Relaxed point defects in Cu2Al2SeS3 (C2)

Each is one defect in a periodic cell, named by the atoms that it adds and removes. Nearby atoms may have rearranged, and its site needn't be the most stable one. Unless it was free, the lattice is the bulk crystal's, which may come from another functional.

One interstitial Al atom (Al13Cu12S18Se6, charge +2, atomic moments summing to 0.6 μB), loosely relaxed in r2SCAN:
49
Lattice="-3.5365 8.0472 -4.7996 3.5365 8.0472 4.7996 4.7985 0 -9.6074" pbc="T T T"
S 2.505 4.185 -11.026
S 2.437 9.433 -10.788
Cu 0.739 8 -10.227
Se 4.799 6.744 -9.596
Al 2.822 2.769 -9.076
Cu 2.937 5.333 -8.963
Cu 2.933 10.723 -8.957
S 1.233 6.766 -8.361
Al 5.342 13.651 -7.923
Al 5.387 8.154 -7.775
Al 5.544 2.801 -7.653
S 3.61 9.423 -7.206
S 3.566 14.836 -7.222
S 3.612 3.988 -7.136
Al 1.812 8.162 -6.651
Al 1.805 13.512 -6.654
Al 1.675 2.754 -6.469
S -0.018 4.126 -6.016
S 6.014 6.825 -6.049
S 0.077 9.495 -6.039
Cu -1.509 7.976 -5.506
Cu 4.232 10.737 -5.46
Cu 4.356 5.428 -5.374
Se 2.397 6.736 -4.841
Se 2.407 12.145 -4.802
Se 2.413 1.367 -4.745
Cu 0.487 5.402 -4.187
Cu 6.44 8.126 -4.178
Cu 0.541 10.716 -4.154
S 4.778 4.099 -3.574
S -1.187 6.85 -3.582
S 4.597 9.379 -3.412
Al 3.032 2.802 -2.96
Al 2.997 13.528 -2.969
Al 2.835 7.979 -2.879
S 1.253 4.109 -2.456
S 1.16 9.395 -2.395
S 1.21 14.806 -2.415
Al -0.525 2.847 -2.072
Al -0.613 8.145 -1.808
Al -0.572 13.544 -1.85
S 3.567 6.703 -1.187
Cu 1.854 10.706 -0.66
Cu 1.852 5.313 -0.622
Se 0.059 1.508 -0.04
Se -0.013 12.141 -0.03
Cu 4.049 8.019 0.62
S 2.39 4.116 1.244
S 2.347 9.435 1.18

S in place of one Al atom (Al11Cu12S19Se6, charge +1), loosely relaxed in r2SCAN:
48
Lattice="-3.5365 8.0472 -4.7996 3.5365 8.0472 4.7996 4.7985 0 -9.6074" pbc="T T T"
S 2.451 4.117 -10.867
S 2.508 9.33 -10.653
Cu 0.799 7.985 -10.244
Se 4.744 1.404 -9.607
Cu 2.888 5.445 -9.027
Cu 2.938 10.675 -8.938
S 1.188 6.782 -8.331
S 5.062 2.954 -7.797
Al 5.411 8.144 -7.759
Al 5.388 13.525 -7.794
S 3.396 4.155 -7.252
S 3.625 9.41 -7.167
S 3.6 14.788 -7.216
Al 1.81 13.525 -6.663
Al 1.687 2.733 -6.617
Al 1.814 8.16 -6.637
S 5.991 6.748 -6.06
S 0.072 9.49 -6.056
S 0 4.097 -6.016
Cu 4.249 5.327 -5.491
Cu -1.651 8.107 -5.379
Cu 4.298 10.741 -5.441
Se 2.432 1.398 -4.815
Se 2.394 6.745 -4.814
Se 2.443 12.167 -4.803
Cu 0.501 5.347 -4.152
Cu 6.447 8.02 -4.199
Cu 0.617 10.727 -4.18
S -0.945 12.225 -3.651
S 4.763 4.1 -3.579
S 4.737 9.459 -3.583
S -1.185 6.79 -3.546
Al 3.002 2.8 -2.979
Al 2.991 8.141 -2.979
Al 2.966 13.535 -2.923
S 1.222 4.071 -2.391
S 1.207 9.399 -2.401
S 1.222 14.868 -2.356
Al -0.593 2.832 -1.882
Al -0.544 13.528 -1.873
Al -0.578 8.126 -1.809
S 3.622 6.815 -1.262
Cu 1.964 5.367 -0.606
Cu 1.845 10.692 -0.622
Se 0.061 6.731 0.013
Se -0.01 12.136 -0.013
Cu 4.081 8.047 0.625
S 2.367 9.458 1.254

Se in place of one Cu atom (Al12Cu11S18Se7, charge +1), relaxed in r2SCAN:
48
Lattice="-3.5365 8.0472 -4.7996 3.5365 8.0472 4.7996 4.7985 0 -9.6074" pbc="T T T"
S 2.599 9.608 -10.881
S 2.436 4.097 -10.837
Se 1.207 7.6 -10.562
Se 4.783 6.785 -9.597
Cu 2.931 10.798 -8.965
Cu 2.995 5.261 -8.937
S 1.28 6.621 -8.156
Al 5.364 2.867 -7.832
Al 5.366 8.184 -7.77
Al 5.465 13.492 -7.781
S 3.502 14.666 -7.498
S 3.566 9.446 -7.21
S 3.598 4.044 -7.139
Al 1.776 2.801 -6.583
Al 1.789 8.204 -6.575
Al 1.685 13.499 -6.61
S 5.949 6.793 -6.072
S 0.014 4.109 -6.011
S 0.025 9.5 -6.037
Cu -1.648 8.055 -5.45
Cu 4.271 5.376 -5.411
Cu 4.273 10.714 -5.442
Se 2.399 6.786 -4.774
Se 2.409 12.168 -4.804
Se 2.324 1.472 -4.742
Cu 6.396 8.128 -4.273
Cu 0.528 5.349 -4.162
Cu 0.522 10.746 -4.174
S -1.171 6.794 -3.6
S 4.713 4.115 -3.546
S 4.734 9.511 -3.539
Al 3 8.18 -2.954
Al 2.926 2.824 -2.949
Al 2.915 13.498 -2.907
S 1.171 4.111 -2.352
S 1.209 9.442 -2.421
S 1.168 14.814 -2.394
Al -0.602 2.806 -1.85
Al -0.532 8.12 -1.879
Al -0.615 13.541 -1.843
S 3.571 6.838 -1.212
Cu 1.887 5.408 -0.609
Cu 1.884 10.705 -0.646
Se 0.001 1.419 -0.006
Se 0.02 12.127 -0.031
Cu 4.022 8.087 0.666
S 2.355 4.126 1.235
S 2.315 9.488 1.251

Se in place of one Al atom (Al11Cu12S18Se7, charge +1), relaxed in r2SCAN:
48
Lattice="-3.5365 8.0472 -4.7996 3.5365 8.0472 4.7996 4.7985 0 -9.6074" pbc="T T T"
S 2.455 4.108 -10.864
S 2.484 9.31 -10.669
Cu 0.723 8.002 -10.231
Se 4.773 12.134 -9.622
Cu 2.867 5.407 -9.012
Cu 2.924 10.677 -8.943
S 1.186 6.799 -8.342
Al 5.396 8.149 -7.762
Al 5.387 13.514 -7.785
Se 5.373 2.896 -7.697
S 3.369 4.216 -7.189
S 3.614 9.414 -7.177
S 3.599 14.782 -7.221
Al 1.812 13.517 -6.659
Al 1.708 2.784 -6.624
Al 1.808 8.161 -6.633
S 5.984 6.76 -6.058
S -0.02 4.102 -6.015
S 0.064 9.485 -6.046
Cu 4.241 5.36 -5.447
Cu -1.647 8.073 -5.426
Cu 4.314 10.721 -5.441
Se 2.401 1.419 -4.812
Se 2.379 6.775 -4.791
Se 2.453 12.156 -4.813
Cu 0.503 5.348 -4.158
Cu 6.442 8.023 -4.195
Cu 0.609 10.729 -4.178
S -0.957 12.255 -3.679
S 4.758 4.1 -3.577
S -1.192 6.781 -3.558
S 4.748 9.469 -3.567
Al 3.003 2.796 -2.971
Al 2.994 8.164 -2.971
Al 2.984 13.523 -2.942
S 1.214 4.062 -2.399
S 1.199 9.416 -2.397
S 1.221 14.836 -2.396
Al -0.594 2.817 -1.881
Al -0.553 8.1 -1.83
Al -0.55 13.55 -1.848
S 3.62 6.812 -1.265
Cu 1.935 5.392 -0.665
Cu 1.841 10.698 -0.612
Se -0.026 1.338 -0.047
Se 0.031 6.737 0.014
Cu 4.063 8.046 0.62
S 2.355 9.452 1.249

Cu in place of one S atom (Al12Cu13S17Se6, charge -1), relaxed in r2SCAN:
48
Lattice="-3.5365 8.0472 -4.7996 3.5365 8.0472 4.7996 4.7985 0 -9.6074" pbc="T T T"
S 2.451 4.096 -10.954
S 2.523 9.411 -10.825
Cu 0.676 8.165 -10.286
Se 4.768 12.167 -9.643
Se 4.726 6.659 -9.498
Se 4.83 1.624 -9.406
Cu 2.916 10.712 -8.989
Cu 1.838 4.72 -8.841
S 1.096 6.882 -8.417
S 1.242 12.141 -8.297
Al 5.407 8.128 -7.764
Al 5.394 13.542 -7.818
Al 5.521 3.103 -7.448
Cu 3.552 4.392 -7.333
S 3.615 9.417 -7.205
S 3.612 14.801 -7.21
Al 1.642 3.065 -6.955
Al 1.82 8.128 -6.66
Al 1.833 13.536 -6.615
S 0.07 9.473 -6.085
S 6.107 6.861 -6.007
Cu 5.056 4.847 -5.638
Cu -1.717 8.175 -5.359
Cu 4.316 10.697 -5.417
Se 2.376 1.618 -5.005
Se 2.482 6.635 -4.93
Se 2.467 12.174 -4.769
Cu 0.53 5.364 -4.192
Cu 0.634 10.637 -4.183
Cu 6.542 8.148 -4.145
S -1.175 6.795 -3.571
S 4.677 9.363 -3.586
S -0.968 12.158 -3.586
Al 2.983 2.782 -3.03
Al 2.975 8.013 -3.034
Al 2.959 13.575 -2.879
S 1.214 4.056 -2.399
S 1.209 9.299 -2.408
S 1.217 14.931 -2.394
Al -0.525 13.582 -1.898
Al -0.556 2.776 -1.783
Al -0.575 8.048 -1.771
S 3.594 6.769 -1.234
S 3.363 12.145 -1.183
Cu 1.872 5.364 -0.594
Cu 1.772 10.607 -0.608
Cu 4.152 8.142 0.557
S 2.371 9.452 1.282

Cu in place of one S atom (Al12Cu13S17Se6, charge -3), loosely relaxed in r2SCAN:
48
Lattice="-3.5365 8.0472 -4.7996 3.5365 8.0472 4.7996 4.7985 0 -9.6074" pbc="T T T"
S 2.473 4.115 -10.884
Cu 1.557 7.112 -10.353
Cu 2.078 9.394 -10.397
Se 4.779 12.129 -9.584
Cu 2.995 5.387 -9.031
Cu 2.806 10.96 -8.808
S 1.21 6.575 -8.161
Al 1.769 8.828 -8.042
Al 5.435 13.594 -7.784
Al 5.445 8.159 -7.747
Al 5.508 2.732 -7.441
S 3.587 4.094 -7.238
S 3.555 14.748 -7.203
S 3.791 9.457 -7.073
Al 1.823 2.82 -6.647
Al 1.743 13.581 -6.559
S 0.177 9.481 -6.285
S 6.019 6.775 -6.028
Cu 4.146 5.469 -5.462
Cu -1.58 8.175 -5.505
Cu 4.331 10.782 -5.307
Se 2.352 6.92 -4.877
Se 2.494 1.458 -4.838
Se 2.354 12.118 -4.767
Cu 0.642 5.388 -4.243
Cu 6.486 8.099 -4.157
Cu 0.493 10.571 -4.217
S -1.144 6.745 -3.703
S 4.637 4.323 -3.504
S 4.704 9.443 -3.482
S -1.149 12.125 -3.549
Al 2.956 2.89 -2.991
Al 2.835 8.113 -2.975
Al 2.938 13.447 -2.877
S 1.169 4.11 -2.39
S 0.976 9.3 -2.37
S 1.193 14.785 -2.375
Al -0.564 2.781 -1.796
Al -1.096 8.033 -1.767
Al -0.595 13.491 -1.841
S 3.576 6.877 -1.169
S 3.52 12.04 -1.195
Cu 1.788 10.59 -0.681
Cu 1.957 5.349 -0.604
Se 0.116 6.772 0.022
Se 0.05 1.471 0.068
Cu 4.157 8.123 0.659
S 2.41 9.477 1.268

Cu in place of one S atom (Al12Cu13S17Se6, charge -2, atomic moments summing to 0.4 μB), relaxed in r2SCAN:
48
Lattice="-3.5365 8.0472 -4.7996 3.5365 8.0472 4.7996 4.7985 0 -9.6074" pbc="T T T"
S 2.484 4.127 -10.898
S 2.534 9.403 -10.827
Cu 0.659 8.191 -10.298
Se 4.783 12.152 -9.586
Se 4.747 6.668 -9.489
Se 4.857 1.613 -9.403
Cu 2.891 10.741 -8.987
Cu 1.833 4.752 -8.768
S 1.09 6.927 -8.43
Al 5.405 13.544 -7.782
Al 5.402 8.148 -7.743
Al 5.604 3.134 -7.446
Cu 3.601 4.377 -7.283
S 3.604 9.432 -7.207
S 3.602 14.803 -7.209
Al 1.609 3.137 -6.97
Al 1.804 8.148 -6.672
Al 1.798 13.542 -6.648
S 0.028 9.451 -6.113
S 6.105 6.918 -5.987
Cu 5.282 4.776 -5.693
Cu -1.765 8.11 -5.429
Cu 4.308 10.748 -5.423
Se 2.345 1.617 -5.015
Se 2.45 6.675 -4.919
Se 2.417 12.157 -4.834
Cu 0.517 5.378 -4.174
Cu 0.656 10.583 -4.237
Cu 6.537 8.186 -4.12
S -0.916 12.126 -3.677
S -1.185 6.808 -3.566
S 4.667 9.402 -3.586
S 4.72 4.126 -3.537
Al 2.962 2.775 -3.049
Al 2.972 8.049 -3.042
Al 3.033 13.481 -2.912
S 1.204 4.059 -2.402
S 1.203 9.316 -2.397
S 1.201 14.794 -2.403
Al -0.63 13.481 -1.891
Al -0.554 2.773 -1.762
Al -0.57 8.046 -1.762
S 3.59 6.802 -1.244
S 3.332 12.13 -1.126
Cu 1.888 5.377 -0.623
Cu 1.758 10.591 -0.564
Cu 4.176 8.104 0.616
S 2.382 9.445 1.305

Cu in place of one S atom (Al12Cu13S17Se6, charge -4, atomic moments summing to 0.5 μB), loosely relaxed in r2SCAN:
48
Lattice="-3.5365 8.0472 -4.7996 3.5365 8.0472 4.7996 4.7985 0 -9.6074" pbc="T T T"
S 2.487 4 -10.879
Cu 1.608 7.085 -10.378
Cu 2.13 9.417 -10.393
Se 4.809 12.224 -9.474
Cu 2.966 5.353 -9.074
Cu 2.841 10.991 -8.789
S 1.193 6.595 -8.177
Al 1.766 8.839 -8.087
Al 5.436 8.149 -7.775
Al 5.507 13.753 -7.581
Al 5.5 2.751 -7.409
S 3.554 4.099 -7.256
S 3.447 14.803 -7.216
S 3.775 9.434 -7.081
Al 1.809 2.826 -6.648
Al 1.701 13.613 -6.586
S 0.191 9.487 -6.288
S 6.016 6.775 -6.047
Cu 4.166 5.446 -5.478
Cu -1.548 8.169 -5.524
Cu 4.297 10.752 -5.305
Se 2.393 6.919 -4.878
Se 2.461 1.456 -4.838
Se 2.347 12.139 -4.791
Cu 0.696 5.372 -4.246
Cu 6.487 8.112 -4.196
Cu 0.512 10.575 -4.218
S -1.074 6.754 -3.759
S 4.612 4.312 -3.505
S 4.706 9.444 -3.481
S -1.135 12.121 -3.524
Al 2.944 2.876 -2.993
Al 2.842 8.13 -2.976
Al 2.934 13.461 -2.896
S 1.155 4.081 -2.387
S 1.014 9.319 -2.367
S 1.18 14.78 -2.381
Al -0.563 2.715 -1.795
Al -1.126 7.977 -1.784
Al -0.589 13.47 -1.794
S 3.521 6.863 -1.166
S 3.516 12.061 -1.204
Cu 1.75 10.649 -0.666
Cu 1.929 5.307 -0.585
Se 0.103 6.745 0.019
Se 0.087 1.452 0.08
Cu 4.147 8.098 0.647
S 2.406 9.457 1.239

Cu in place of one Se atom (Al12Cu13S18Se5, charge -3), loosely relaxed in r2SCAN:
48
Lattice="-3.5365 8.0472 -4.7996 3.5365 8.0472 4.7996 4.7985 0 -9.6074" pbc="T T T"
S 2.361 4.241 -10.883
S 2.423 9.51 -10.949
Cu 0.727 8.066 -10.342
Se 4.764 12.182 -9.575
Cu 3.554 2.929 -9.188
Cu 2.819 5.387 -8.973
Cu 2.9 10.687 -9.013
S 1.142 6.858 -8.388
Al 5.471 8.139 -7.829
Al 5.326 13.605 -7.73
S 3.521 14.965 -7.407
S 3.654 9.387 -7.233
S 3.386 4.145 -7.134
Al 1.855 8.14 -6.66
Al 1.842 13.587 -6.715
Al 1.712 2.848 -6.581
S 5.948 6.754 -6.089
S 0.176 9.481 -6.067
Cu 4.406 10.703 -5.462
Cu 4.253 5.377 -5.425
Cu -1.827 8.53 -5.058
Se 2.443 12.18 -4.874
Se 2.376 1.414 -4.792
Se 2.325 6.758 -4.752
Cu 6.675 8.507 -4.657
Cu 0.553 10.766 -4.167
Cu 0.459 5.199 -3.968
S 4.736 4.098 -3.564
S -1.202 6.804 -3.571
S 4.65 9.495 -3.492
Al 2.981 13.51 -2.968
Al 2.963 2.789 -2.919
Al 2.928 8.164 -2.928
S 1.14 9.427 -2.376
S 1.262 14.783 -2.375
S 1.108 3.809 -2.239
Al -0.665 8.152 -1.825
Al -0.555 13.557 -1.846
S 3.58 6.764 -1.265
Al -0.069 1.73 -1.213
S 3.468 12.16 -1.191
Cu 1.908 5.272 -0.686
Cu 1.816 10.678 -0.559
Se -0.011 6.731 -0.024
Cu 4.021 7.998 0.669
Al 0.941 2.343 1.182
S 2.452 4.184 1.257
S 2.383 9.453 1.278

Cu in place of one Se atom (Al12Cu13S18Se5, charge -2, atomic moments summing to 0.5 μB), loosely relaxed in r2SCAN:
48
Lattice="-3.5365 8.0472 -4.7996 3.5365 8.0472 4.7996 4.7985 0 -9.6074" pbc="T T T"
S 2.424 9.481 -10.981
S 2.357 4.225 -10.897
Cu 0.727 8.051 -10.331
Se 4.769 12.162 -9.579
Cu 3.468 2.914 -9.182
Cu 2.831 5.37 -8.972
Cu 2.89 10.686 -9.031
S 1.161 6.85 -8.381
Al 5.456 8.151 -7.809
Al 5.329 13.611 -7.742
S 3.525 14.957 -7.397
S 3.484 4.093 -7.165
S 3.643 9.408 -7.235
Al 1.858 8.145 -6.654
Al 1.83 13.594 -6.706
Al 1.748 2.852 -6.588
S 5.995 6.807 -6.053
S -0.025 4.132 -5.999
S 0.166 9.478 -6.049
Cu 4.28 5.404 -5.433
Cu 4.352 10.737 -5.441
Cu -1.869 8.488 -5.17
Se 2.392 1.422 -4.785
Se 2.335 6.747 -4.758
Se 2.421 12.213 -4.839
Cu 6.66 8.534 -4.608
Cu 0.555 10.757 -4.155
Cu 0.457 5.216 -3.981
S 4.745 4.109 -3.568
S -1.2 6.816 -3.589
S 4.662 9.502 -3.501
Al 2.986 2.794 -2.914
Al 2.936 8.16 -2.933
Al 2.974 13.552 -2.944
S 1.167 9.436 -2.352
S 1.108 3.806 -2.25
S 1.217 14.811 -2.319
Al -0.59 13.507 -1.854
Al -0.634 8.139 -1.828
Al -0.103 1.835 -1.315
S 3.564 6.765 -1.253
Cu 1.901 5.265 -0.679
Cu 1.86 10.703 -0.54
Se 0.002 6.742 -0.01
Cu 4.052 7.988 0.652
Al 0.893 2.231 1.191
S 2.378 4.107 1.246
S 2.407 9.445 1.315

Cu in place of one Se atom (Al12Cu13S18Se5, charge -4, atomic moments summing to 0.4 μB), loosely relaxed in r2SCAN:
48
Lattice="-3.5365 8.0472 -4.7996 3.5365 8.0472 4.7996 4.7985 0 -9.6074" pbc="T T T"
S 2.353 4.192 -10.88
S 2.398 9.506 -10.876
Cu 0.709 8.05 -10.325
Se 4.756 12.19 -9.588
Cu 3.618 2.989 -9.156
Cu 2.826 5.406 -9.006
Cu 2.914 10.692 -8.985
S 1.141 6.847 -8.376
Al 5.467 8.137 -7.841
Al 5.331 13.575 -7.718
S 3.523 14.924 -7.368
S 3.662 9.39 -7.222
S 3.365 4.163 -7.143
Al 1.855 8.164 -6.671
Al 1.832 13.575 -6.687
Al 1.714 2.844 -6.596
S 5.965 6.788 -6.072
S 0.178 9.498 -6.09
Cu 4.273 5.383 -5.437
Cu 4.44 10.634 -5.415
Cu -1.799 8.488 -5.091
Se 2.446 12.158 -4.86
Se 2.373 1.433 -4.786
Se 2.341 6.787 -4.774
Cu 6.673 8.564 -4.587
Cu 0.512 10.757 -4.168
Cu 0.52 5.227 -4.071
S 4.762 4.118 -3.571
S -1.194 6.732 -3.581
S 4.626 9.453 -3.455
Al 2.968 13.507 -2.971
Al 2.971 2.829 -2.937
Al 2.892 8.151 -2.894
S 1.103 9.42 -2.383
S 1.164 3.915 -2.332
S 1.276 14.807 -2.343
Al -0.73 8.167 -1.889
Al -0.559 13.573 -1.86
Al -0.056 1.724 -1.21
S 3.577 6.762 -1.232
S 3.456 12.144 -1.216
Cu 1.894 5.283 -0.667
Cu 1.792 10.665 -0.57
Se -0.02 6.764 -0.058
Cu 4.026 8.001 0.686
Al 0.947 2.222 1.159
S 2.428 4.186 1.27
S 2.37 9.458 1.276

Cu in place of one Al atom (Al11Cu13S18Se6, charge -2), relaxed in r2SCAN:
48
Lattice="-3.5365 8.0472 -4.7996 3.5365 8.0472 4.7996 4.7985 0 -9.6074" pbc="T T T"
S 2.473 4.12 -10.878
S 2.448 9.457 -10.81
Cu 0.782 8.03 -10.253
Se 4.794 1.427 -9.591
Se 4.775 12.164 -9.612
Cu 2.891 5.349 -8.952
Cu 2.926 10.672 -8.957
S 1.19 6.798 -8.345
Al 5.396 8.118 -7.769
Al 5.402 13.539 -7.784
Cu 5.423 2.829 -7.705
S 3.569 4.076 -7.215
S 3.622 9.405 -7.171
S 3.595 14.795 -7.225
Al 1.842 2.859 -6.654
Al 1.815 13.528 -6.657
Al 1.802 8.163 -6.642
S 5.979 6.752 -6.063
S 0.012 4.097 -6.037
S 0.062 9.482 -6.043
Cu 4.251 5.318 -5.46
Cu -1.7 8.088 -5.441
Cu 4.339 10.725 -5.429
Se 2.399 1.425 -4.811
Se 2.393 6.791 -4.792
Se 2.446 12.154 -4.818
Cu 0.503 5.361 -4.163
Cu 6.48 8.065 -4.227
Cu 0.534 10.754 -4.158
S 4.757 4.097 -3.556
S -1.185 6.811 -3.554
S 4.751 9.473 -3.537
Al 2.992 2.794 -2.962
Al 2.988 8.182 -2.957
Al 2.987 13.528 -2.947
S 1.196 4.049 -2.407
S 1.182 9.413 -2.404
S 1.207 14.796 -2.399
Al -0.604 13.487 -1.923
Al -0.576 2.731 -1.799
Al -0.656 8.188 -1.791
S 3.601 6.799 -1.262
Cu 1.929 5.339 -0.622
Cu 1.834 10.72 -0.636
Se 0.015 6.748 -0.008
Cu 4.056 8.051 0.634
S 2.388 4.107 1.219
S 2.327 9.464 1.23

Cu in place of one Al atom (Al11Cu13S18Se6, charge -1, atomic moments summing to 0.9 μB), relaxed in r2SCAN:
48
Lattice="-3.5365 8.0472 -4.7996 3.5365 8.0472 4.7996 4.7985 0 -9.6074" pbc="T T T"
S 2.457 4.118 -10.866
S 2.446 9.447 -10.814
Cu 0.778 8.034 -10.24
Se 4.783 1.434 -9.569
Se 4.787 12.142 -9.615
Cu 2.917 10.682 -8.966
Cu 2.898 5.355 -8.946
S 1.195 6.786 -8.35
Al 5.399 8.131 -7.77
Al 5.397 13.527 -7.784
Cu 5.438 2.836 -7.704
S 3.577 4.067 -7.227
S 3.613 9.406 -7.183
S 3.599 14.794 -7.217
Al 1.833 2.836 -6.654
Al 1.81 13.532 -6.655
Al 1.803 8.155 -6.645
S 5.994 6.757 -6.063
S 0.028 4.095 -6.036
S 0.05 9.468 -6.042
Cu 4.249 5.331 -5.477
Cu -1.72 8.088 -5.427
Cu 4.311 10.727 -5.436
Se 2.404 1.423 -4.808
Se 2.396 6.776 -4.794
Se 2.43 12.155 -4.813
Cu 0.502 5.364 -4.162
Cu 6.482 8.057 -4.222
Cu 0.532 10.757 -4.174
S 4.752 4.105 -3.562
S -1.19 6.806 -3.551
S 4.748 9.471 -3.551
Al 2.991 2.795 -2.961
Al 2.988 8.178 -2.957
Al 2.987 13.521 -2.943
S 1.198 4.056 -2.403
S 1.182 9.42 -2.412
S 1.21 14.806 -2.396
Al -0.584 13.486 -1.906
Al -0.582 2.759 -1.803
Al -0.64 8.18 -1.8
S 3.6 6.803 -1.258
Cu 1.922 5.351 -0.625
Cu 1.857 10.708 -0.638
Se 0.017 6.751 -0.004
Cu 4.058 8.055 0.633
S 2.389 4.118 1.209
S 2.34 9.469 1.247

Al in place of one S atom (Al13Cu12S17Se6, charge +1), loosely relaxed in r2SCAN:
48
Lattice="-3.5365 8.0472 -4.7996 3.5365 8.0472 4.7996 4.7985 0 -9.6074" pbc="T T T"
S 2.498 9.329 -10.845
Cu 0.692 8.028 -10.298
Se 4.704 12.131 -9.676
Se 4.818 6.637 -9.542
Se 4.768 1.627 -9.4
Cu 2.737 5.543 -9.156
Cu 2.847 10.696 -9.035
S 1.082 6.821 -8.388
Al 5.342 13.488 -7.818
Al 5.377 8.136 -7.738
Al 5.609 2.997 -7.517
S 3.555 9.395 -7.259
S 3.569 14.765 -7.248
Al 3.411 4.616 -6.933
Al 1.52 2.874 -6.767
Al 1.752 8.155 -6.669
Al 1.802 13.497 -6.633
S -0.009 9.439 -6.075
S 5.933 12.134 -6.081
S 6.079 6.831 -6.013
Cu 5.358 4.64 -5.641
Cu 4.26 10.666 -5.502
Cu -1.786 8.136 -5.342
Se 2.382 1.484 -4.961
Se 2.455 6.582 -5.01
Se 2.425 12.118 -4.815
Cu 0.501 5.327 -4.265
Cu 6.497 8.123 -4.153
Cu 0.624 10.604 -4.206
S -1.218 6.722 -3.606
S 4.669 9.416 -3.631
S -0.964 12.143 -3.629
S 4.701 4.07 -3.519
Al 3 7.995 -3.075
Al 2.929 2.744 -3.01
Al 2.874 13.529 -2.964
S 1.166 4.043 -2.455
S 1.201 9.244 -2.462
S 1.198 14.932 -2.417
Al -0.593 8.006 -1.857
Al -0.523 13.58 -1.938
Al -0.6 2.788 -1.796
S 3.58 6.76 -1.273
S 3.29 12.121 -1.246
Cu 1.927 5.282 -0.683
Cu 1.714 10.562 -0.661
Cu 4.059 8.109 0.551
S 2.318 9.462 1.269

Al in place of one S atom (Al13Cu12S17Se6, charge +3), relaxed in r2SCAN:
48
Lattice="-3.5365 8.0472 -4.7996 3.5365 8.0472 4.7996 4.7985 0 -9.6074" pbc="T T T"
S 2.434 4.072 -10.852
S 2.465 9.429 -10.821
Cu 0.784 7.969 -10.24
Se 4.741 1.388 -9.576
Cu 2.789 5.676 -9.309
Cu 2.927 10.703 -8.976
S 1.174 6.783 -8.311
Al 5.558 2.694 -7.792
Al 5.405 8.209 -7.794
Al 5.381 13.49 -7.794
Al 3.607 4.708 -7.209
S 3.6 9.42 -7.21
S 3.599 14.753 -7.211
Al 1.643 2.695 -6.628
Al 1.795 8.209 -6.627
Al 1.82 13.489 -6.624
S 6.025 6.78 -6.112
S -0.004 4.088 -6.008
S 0.005 9.454 -6.037
Cu -1.703 8.034 -5.414
Cu 4.271 10.703 -5.446
Cu 4.411 5.679 -5.106
Se 2.46 1.389 -4.844
Se 2.33 6.732 -4.814
Se 2.407 12.097 -4.793
Cu 6.414 7.967 -4.183
Cu 0.554 10.689 -4.169
Cu 0.458 5.317 -4.145
S 4.766 4.073 -3.567
S -1.202 6.762 -3.576
S 4.735 9.429 -3.598
Al 2.98 2.778 -2.965
Al 2.935 13.479 -2.95
Al 2.998 8.115 -2.941
S 1.201 4.045 -2.407
S 1.2 9.381 -2.405
S 1.201 14.812 -2.407
Al -0.597 8.113 -1.872
Al -0.533 13.477 -1.864
Al -0.579 2.777 -1.848
S 3.605 6.763 -1.238
Cu 1.946 5.317 -0.669
Cu 1.849 10.692 -0.645
Se 0.072 6.731 0.002
Se -0.007 12.098 -0.018
Cu 4.103 8.035 0.6
S 2.406 4.087 1.193
S 2.395 9.455 1.223

Al in place of one S atom (Al13Cu12S17Se6, charge -1), loosely relaxed in r2SCAN:
48
Lattice="-3.5365 8.0472 -4.7996 3.5365 8.0472 4.7996 4.7985 0 -9.6074" pbc="T T T"
S 2.405 4.143 -10.869
S 2.501 9.336 -10.881
Cu 0.659 8.084 -10.341
Se 4.682 12.117 -9.634
Se 4.757 1.612 -9.409
Cu 2.87 5.578 -9.138
Cu 2.82 10.658 -9.02
S 1.075 6.86 -8.434
Al 5.338 8.104 -7.781
Al 5.361 13.506 -7.806
Al 5.581 3.04 -7.518
S 3.564 14.775 -7.271
Al 3.443 4.478 -7.221
S 3.547 9.38 -7.226
Al 1.752 8.098 -6.672
Al 1.695 2.827 -6.595
Al 1.794 13.511 -6.649
S 0.002 9.42 -6.051
S 6.027 6.799 -6.044
Cu 5.287 4.596 -5.65
Cu 4.307 10.66 -5.473
Cu -1.801 8.129 -5.372
Se 2.447 6.625 -4.936
Se 2.275 1.336 -4.79
Se 2.471 12.158 -4.833
Cu 0.666 10.667 -4.272
Cu 0.491 5.333 -4.246
Cu 6.462 8.107 -4.197
S -0.968 12.138 -3.672
S -1.212 6.748 -3.617
S 4.693 9.432 -3.571
S 4.675 4.046 -3.495
Al 2.995 8.049 -3.076
Al 2.911 2.71 -2.981
Al 2.946 13.526 -2.943
S 1.232 9.362 -2.501
S 1.151 4.03 -2.443
S 1.174 14.826 -2.366
Al -0.546 8.107 -1.925
Al -0.593 13.508 -1.923
Al -0.633 2.807 -1.768
S 3.578 6.771 -1.281
S 3.349 12.107 -1.233
Cu 1.92 5.293 -0.701
Cu 1.726 10.605 -0.629
Se 0.093 6.79 -0.098
Cu 3.943 8.009 0.661
S 2.278 9.473 1.306
